Relaxed structures: CuAu(101) on W-ended WC(0001) (tungsten carbide structure)

The metal film is strained to fit the substrate, and the learned potential PET-MAD placed it. DFT then relaxed the substrate's upper half and the film's two nearest planes, with the rest of the film rigid.

The strained film alone (28 Au and 28 Cu atoms), relaxed in r2SCAN+rVV10:
56
Lattice="4.36 2.5173 0 -8.72 15.1036 0 0 0 26.9407" pbc="T T F"
Au -0.763 11.235 14.479
Au 2.733 1.773 14.597
Au 0.232 3.189 14.591
Au -2.296 4.612 14.606
Au -0.511 8.477 14.575
Au -5.294 11.527 14.603
Au -3.476 15.438 14.589
Cu 0.559 0.479 14.711
Cu 2.415 4.431 14.715
Cu -0.105 5.825 14.715
Cu -2.718 7.265 14.731
Cu -3.1 12.711 14.715
Cu -5.653 14.162 14.714
Cu -2.96 10.037 14.781
Cu 1.666 2.849 16.832
Cu -0.815 4.269 16.83
Cu 0.995 8.26 16.836
Cu -1.396 9.712 16.809
Cu -3.885 11.148 16.846
Cu -6.402 12.576 16.834
Cu -4.529 16.509 16.829
Au -0.502 1.548 16.928
Au 1.363 5.519 16.941
Au -1.151 6.925 16.913
Au -3.57 8.457 16.928
Au -4.215 13.802 16.917
Au -6.713 15.243 16.927
Au -1.715 12.389 16.953
Cu 0.655 0.682 19.123
Au 2.835 1.941 19.124
Au 0.344 3.379 19.124
Cu 2.524 4.638 19.123
Au -2.148 4.818 19.124
Cu 0.032 6.076 19.123
Cu -2.459 7.515 19.123
Au -0.279 8.773 19.124
Cu -4.951 8.953 19.123
Au -2.771 10.212 19.124
Au -5.262 11.65 19.124
Cu -3.082 12.909 19.123
Cu -5.574 14.347 19.123
Au -3.394 15.606 19.124
Cu 1.39 2.238 21.34
Au 3.57 3.497 21.34
Cu -1.101 3.677 21.34
Au 1.079 4.936 21.34
Au -1.413 6.374 21.34
Cu 0.767 7.633 21.34
Au -3.904 7.812 21.34
Cu -1.724 9.071 21.34
Cu -4.216 10.509 21.34
Au -2.036 11.768 21.34
Cu -6.707 11.948 21.34
Au -4.527 13.207 21.34
Au -7.018 14.645 21.34
Cu -4.838 15.904 21.34

The substrate's slab alone (36 C and 36 W atoms), relaxed in r2SCAN+rVV10:
72
Lattice="4.36 2.5173 0 -8.72 15.1036 0 0 0 26.9407" pbc="T T F"
C 1.447 0.84 5.5
C -0.007 3.357 5.5
C 2.9 3.357 5.5
C -1.46 5.874 5.5
C 1.447 5.874 5.5
C -2.913 8.392 5.5
C -0.007 8.392 5.5
C -4.367 10.909 5.5
C -1.46 10.909 5.5
C -5.82 13.426 5.5
C -2.913 13.426 5.5
C -4.367 15.944 5.5
W 1.45 2.518 6.59
W 4.357 2.518 6.59
W -0.003 5.036 6.59
W 2.903 5.036 6.59
W -1.456 7.553 6.59
W 1.45 7.553 6.59
W -2.91 10.07 6.59
W -0.003 10.07 6.59
W -4.363 12.587 6.59
W -1.457 12.587 6.59
W -5.817 15.105 6.59
W -2.91 15.105 6.59
C 1.453 0.839 8.089
C 0 3.356 8.089
C 2.907 3.356 8.089
C -1.453 5.874 8.089
C 1.453 5.874 8.089
C -2.907 8.391 8.089
C 0 8.391 8.089
C -4.36 10.908 8.089
C -1.453 10.908 8.089
C -5.813 13.425 8.089
C -2.907 13.425 8.089
C -4.36 15.943 8.089
W 1.452 2.517 9.459
W 4.359 2.517 9.459
W -0.001 5.034 9.459
W 2.906 5.034 9.459
W -1.454 7.552 9.459
W 1.452 7.552 9.459
W -2.908 10.069 9.459
W -0.001 10.069 9.459
W -4.361 12.586 9.459
W -1.454 12.586 9.459
W -5.814 15.103 9.459
W -2.908 15.103 9.459
C 1.452 0.839 10.905
C -0.001 3.356 10.905
C 2.905 3.356 10.905
C -1.455 5.873 10.905
C 1.452 5.873 10.905
C -2.908 8.39 10.905
C -0.001 8.39 10.905
C -4.361 10.908 10.905
C -1.455 10.908 10.905
C -5.815 13.425 10.905
C -2.908 13.425 10.905
C -4.361 15.942 10.905
W 0 0 12.258
W -1.454 2.517 12.258
W 1.453 2.517 12.258
W -2.907 5.035 12.258
W -0.001 5.035 12.258
W -4.361 7.552 12.258
W -1.454 7.552 12.258
W -5.814 10.069 12.258
W -2.907 10.069 12.258
W -7.267 12.586 12.258
W -4.36 12.586 12.258
W -5.814 15.104 12.258

The strained film alone (28 Au and 28 Cu atoms), relaxed in r2SCAN+rVV10:
56
Lattice="4.36 2.5173 0 -8.72 15.1036 0 0 0 26.9407" pbc="T T F"
Au 2.919 1.746 14.528
Au 0.428 3.184 14.528
Au -2.064 4.623 14.528
Au -0.195 8.578 14.528
Au -2.687 10.017 14.528
Au -5.178 11.455 14.528
Au -3.309 15.411 14.528
Cu 0.738 0.499 14.594
Cu 2.607 4.455 14.594
Cu 0.115 5.893 14.594
Cu -2.376 7.332 14.594
Cu -4.868 8.77 14.594
Cu -2.999 12.726 14.594
Cu -5.491 14.164 14.594
Au -0.578 1.085 16.825
Cu 1.603 2.341 16.772
Cu -0.888 3.779 16.772
Au 1.29 5.041 16.825
Au -1.201 6.479 16.825
Cu 0.98 7.735 16.772
Au -3.692 7.917 16.825
Cu -1.511 9.173 16.772
Cu -4.003 10.612 16.772
Au -1.824 11.873 16.825
Cu -6.494 12.05 16.772
Au -4.315 13.312 16.825
Au -6.807 14.75 16.825
Cu -4.626 16.006 16.772
Au 0.313 2.973 19.033
Cu 2.493 4.231 19.033
Au -2.178 4.411 19.033
Cu 0.002 5.67 19.033
Cu -2.49 7.108 19.033
Au -0.31 8.367 19.033
Au -2.801 9.805 19.033
Cu -0.621 11.064 19.033
Au -5.293 11.244 19.033
Cu -3.113 12.503 19.033
Cu -5.604 13.941 19.033
Au -3.424 15.2 19.033
Cu -8.096 15.379 19.033
Au -5.916 16.638 19.033
Cu 1.36 1.832 21.249
Au 3.54 3.091 21.249
Cu -1.132 3.271 21.249
Au 1.048 4.529 21.249
Au -1.443 5.968 21.249
Cu 0.737 7.226 21.249
Au -3.935 7.406 21.249
Cu -1.755 8.665 21.249
Cu -4.246 10.103 21.249
Au -2.066 11.362 21.249
Au -4.558 12.8 21.249
Cu -2.377 14.059 21.249
Au -7.049 14.239 21.249
Cu -4.869 15.497 21.249
